Relaxed crystal structures

LuMn2Ga2C (P4/mmm), relaxed in r2SCAN:
{"group": "P4/mmm", "cell": {"a": 3.999, "c": 5.496}, "sites": [["Lu", "1a", 0, 0, 0], ["Mn", "2e", 0, 0.5, 0.5], ["Ga", "2h", 0.5, 0.5, 0.2158], ["C", "1b", 0, 0, 0.5]]}
